Relaxed point defects in FeAl3Si2 (Pbcn)

Each is one defect in a periodic cell, named by the atoms that it adds and removes. Nearby atoms may have rearranged, and its site needn't be the most stable one. Unless it was free, the lattice is the bulk crystal's, which may come from another functional.

One interstitial Be atom (Al36BeFe12Si24), relaxed in r2SCAN with the lattice free:
73
Lattice="-12.0604 6.0582 0.0408 -6.0548 12.0671 0.0427 6.075 -12.0904 -9.5308" pbc="T T T"
Al 3.027 -9.047 -9.488
Al -6.076 0.011 -9.45
Al -3.867 -0.884 -8.267
Al 2.186 -6.871 -8.179
Al 0.91 -3.894 -8.183
Al -5.156 -3.842 -8.231
Si -0.888 -2.12 -8.173
Si -1.972 1.024 -8.051
Al -5.198 2.212 -8.145
Al -9.873 5.18 -8.149
Si -1.991 -5.051 -8.046
Si -6.982 -2.002 -8.027
Si -8.051 1.016 -7.989
Si -7.007 4.032 -7.996
Fe -2.976 -3.007 -7.189
Fe 0.034 -6.005 -7.132
Fe -5.992 0.04 -7.103
Fe -2.988 3.025 -7.071
Fe -9.023 3.054 -7.091
Fe -12.017 6.093 -7.117
Al -1.994 -0.924 -6.332
Si -3.915 0.968 -6.335
Si 2.064 -5.048 -6.202
Si -5 -1.987 -6.23
Si 1.003 -2.028 -6.204
Si -5.04 4.019 -6.165
Si -10.008 7.052 -6.211
Al -0.813 -3.853 -6.084
Al -8.15 -0.833 -6.022
Al -6.875 2.19 -6.021
Al -8.179 5.196 -6.027
Al -12.863 8.272 -5.995
Al -2.98 -3.017 -4.786
Be -3.58 -0.577 -4.789
Al -0.019 -0.017 -4.773
Al -6.004 0.02 -4.7
Al -9.037 3.007 -4.721
Al -2.994 2.966 -4.703
Al -6.031 6.008 -4.722
Al 0.863 -2.223 -3.475
Al -5.188 3.807 -3.411
Al -9.9 6.834 -3.44
Al -3.883 6.82 -3.418
Al -11.225 9.855 -3.382
Si -7.016 1.984 -3.258
Si -8.076 4.998 -3.29
Si -7.029 7.998 -3.262
Si -2.11 -1.007 -3.171
Al -3.965 0.909 -3.157
Si -0.995 1.966 -3.25
Si -14.114 11.041 -3.203
Fe -0.047 -0.084 -2.406
Fe -9.052 2.956 -2.353
Fe -6.05 5.956 -2.355
Fe -9.074 8.97 -2.352
Fe -3.029 2.947 -2.321
Fe -12.12 12.006 -2.261
Si -11.096 7.997 -1.461
Si -5.065 7.993 -1.457
Si -10.037 4.991 -1.447
Si -4.023 4.997 -1.437
Si -10.105 10.998 -1.371
Si -5.133 2.058 -1.323
Al -6.923 3.856 -1.301
Al -8.211 6.807 -1.303
Al -6.886 9.81 -1.31
Al -2.148 0.829 -1.223
Al -12.938 9.867 -1.227
Al -14.27 12.891 -1.246
Al -6.046 6.026 0.022
Al -9.043 8.992 -0.002
Al -18.068 18.061 0.048
Al -15.102 15.085 0.065
